Relaxed structures: AgInSiSe4

In AgInSiSe4, every In atom was replaced by Sc, Ga or Tl. Each began in the structure of AgInSiSe4, and the atoms and the lattice relaxed within its symmetry.

AgInSiSe4 (I-4), relaxed in MS1 (VASP):
{"group": "I-4", "cell": {"a": 5.816, "c": 10.96}, "sites": [["Ag", "2a", 0, 0, 0], ["In", "2d", 0, 0.5, 0.75], ["Se", "8g", 0.2009, 0.2437, 0.3745], ["Si", "2b", 0, 0, 0.5]]}

AgInSiSe4 (I-4), relaxed in r2SCAN+SOC (our DFT code):
{"group": "I-4", "cell": {"a": 5.809, "c": 10.807}, "sites": [["Ag", "2a", 0, 0, 0], ["In", "2d", 0, 0.5, 0.75], ["Se", "8g", 0.1984, 0.2451, 0.3728], ["Si", "2b", 0, 0, 0.5]]}

AgScSiSe4 (I-4), relaxed in WC (GPAW):
{"group": "I-4", "cell": {"a": 5.675, "c": 10.751}, "sites": [["Ag", "2a", 0, 0, 0], ["Sc", "2d", 0, 0.5, 0.75], ["Se", "8g", 0.1963, 0.2522, 0.3692], ["Si", "2b", 0, 0, 0.5]]}

AgScSiSe4 (I-4), relaxed in MS1 (VASP):
{"group": "I-4", "cell": {"a": 5.791, "c": 11.144}, "sites": [["Ag", "2a", 0, 0, 0], ["Sc", "2d", 0, 0.5, 0.75], ["Se", "8g", 0.2032, 0.2397, 0.3753], ["Si", "2b", 0, 0, 0.5]]}

AgScSiSe4 (I-4), relaxed in r2SCAN+SOC (our DFT code):
{"group": "I-4", "cell": {"a": 5.782, "c": 10.948}, "sites": [["Ag", "2a", 0, 0, 0], ["Sc", "2d", 0, 0.5, 0.75], ["Se", "8g", 0.2018, 0.2401, 0.3729], ["Si", "2b", 0, 0, 0.5]]}

AgGaSiSe4 (I-4), relaxed in r2SCAN (our DFT code):
{"group": "I-4", "cell": {"a": 5.811, "c": 10.293}, "sites": [["Ag", "2a", 0, 0, 0], ["Ga", "2d", 0, 0.5, 0.75], ["Se", "8g", 0.2174, 0.2292, 0.3667], ["Si", "2b", 0, 0, 0.5]]}

AgGaSiSe4 (I-4), relaxed in PBEsol (our DFT code):
{"group": "I-4", "cell": {"a": 5.657, "c": 10.397}, "sites": [["Ag", "2a", 0, 0, 0], ["Ga", "2d", 0, 0.5, 0.75], ["Se", "8g", 0.2124, 0.2413, 0.3648], ["Si", "2b", 0, 0, 0.5]]}

AgGaSiSe4 (I-4), relaxed in WC (GPAW):
{"group": "I-4", "cell": {"a": 5.657, "c": 10.419}, "sites": [["Ag", "2a", 0, 0, 0], ["Ga", "2d", 0, 0.5, 0.75], ["Se", "8g", 0.2106, 0.2431, 0.3646], ["Si", "2b", 0, 0, 0.5]]}

AgGaSiSe4 (I-4), relaxed in MS1 (VASP):
{"group": "I-4", "cell": {"a": 5.799, "c": 10.459}, "sites": [["Ag", "2a", 0, 0, 0], ["Ga", "2d", 0, 0.5, 0.75], ["Se", "8g", 0.2187, 0.2295, 0.3683], ["Si", "2b", 0, 0, 0.5]]}

AgGaSiSe4 (I-4), relaxed in r2SCAN+SOC (our DFT code):
{"group": "I-4", "cell": {"a": 5.808, "c": 10.3}, "sites": [["Ag", "2a", 0, 0, 0], ["Ga", "2d", 0, 0.5, 0.75], ["Se", "8g", 0.2174, 0.2293, 0.3668], ["Si", "2b", 0, 0, 0.5]]}

AgGaSiSe4 (I-4), relaxed in HSE06 (VASP):
{"group": "I-4", "cell": {"a": 5.828, "c": 10.302}, "sites": [["Ag", "2a", 0, 0, 0], ["Ga", "2d", 0, 0.5, 0.75], ["Se", "8g", 0.2175, 0.2267, 0.3672], ["Si", "2b", 0, 0, 0.5]]}

AgTlSiSe4 (I-4), relaxed in WC (GPAW):
{"group": "I-4", "cell": {"a": 5.654, "c": 11.027}, "sites": [["Ag", "2a", 0, 0, 0], ["Se", "8g", 0.1843, 0.2657, 0.3731], ["Si", "2b", 0, 0, 0.5], ["Tl", "2d", 0, 0.5, 0.75]]}

AgTlSiSe4 (I-4), relaxed in MS1 (VASP):
{"group": "I-4", "cell": {"a": 5.8, "c": 11.216}, "sites": [["Ag", "2a", 0, 0, 0], ["Se", "8g", 0.1942, 0.2504, 0.3776], ["Si", "2b", 0, 0, 0.5], ["Tl", "2d", 0, 0.5, 0.75]]}

AgTlSiSe4 (I-4), relaxed in r2SCAN+SOC (our DFT code):
{"group": "I-4", "cell": {"a": 5.794, "c": 11.023}, "sites": [["Ag", "2a", 0, 0, 0], ["Se", "8g", 0.1909, 0.2524, 0.3756], ["Si", "2b", 0, 0, 0.5], ["Tl", "2d", 0, 0.5, 0.75]]}

AgGaSiSe4 (I-4), held on the lattice of AgInSiSe4, relaxed in r2SCAN (our DFT code):
{"group": "I-4", "cell": {"a": 5.811, "c": 10.803}, "sites": [["Ag", "2a", 0, 0, 0], ["Ga", "2d", 0, 0.5, 0.75], ["Se", "8g", 0.2208, 0.2248, 0.3701], ["Si", "2b", 0, 0, 0.5]]}

AgGaSiSe4 (I-4), held on the lattice of AgInSiSe4, relaxed in PBEsol (our DFT code):
{"group": "I-4", "cell": {"a": 5.672, "c": 10.813}, "sites": [["Ag", "2a", 0, 0, 0], ["Ga", "2d", 0, 0.5, 0.75], ["Se", "8g", 0.2162, 0.2369, 0.3681], ["Si", "2b", 0, 0, 0.5]]}

AgGaSiSe4 (I-4), held on the lattice of AgInSiSe4, relaxed in WC (GPAW):
{"group": "I-4", "cell": {"a": 5.673, "c": 10.799}, "sites": [["Ag", "2a", 0, 0, 0], ["Ga", "2d", 0, 0.5, 0.75], ["Se", "8g", 0.2143, 0.2389, 0.3676], ["Si", "2b", 0, 0, 0.5]]}

AgGaSiSe4 (I-4), held on the lattice of AgInSiSe4, relaxed in MS1 (VASP):
{"group": "I-4", "cell": {"a": 5.815, "c": 10.963}, "sites": [["Ag", "2a", 0, 0, 0], ["Ga", "2d", 0, 0.5, 0.75], ["Se", "8g", 0.2225, 0.2245, 0.3719], ["Si", "2b", 0, 0, 0.5]]}

AgGaSiSe4 (I-4), held on the lattice of AgInSiSe4, relaxed in r2SCAN+SOC (our DFT code):
{"group": "I-4", "cell": {"a": 5.809, "c": 10.808}, "sites": [["Ag", "2a", 0, 0, 0], ["Ga", "2d", 0, 0.5, 0.75], ["Se", "8g", 0.2208, 0.225, 0.3701], ["Si", "2b", 0, 0, 0.5]]}

AgGaSiSe4 (I-4), held on the lattice of AgInSiSe4, relaxed in HSE06 (VASP):
{"group": "I-4", "cell": {"a": 5.829, "c": 10.819}, "sites": [["Ag", "2a", 0, 0, 0], ["Ga", "2d", 0, 0.5, 0.75], ["Se", "8g", 0.2212, 0.222, 0.3707], ["Si", "2b", 0, 0, 0.5]]}
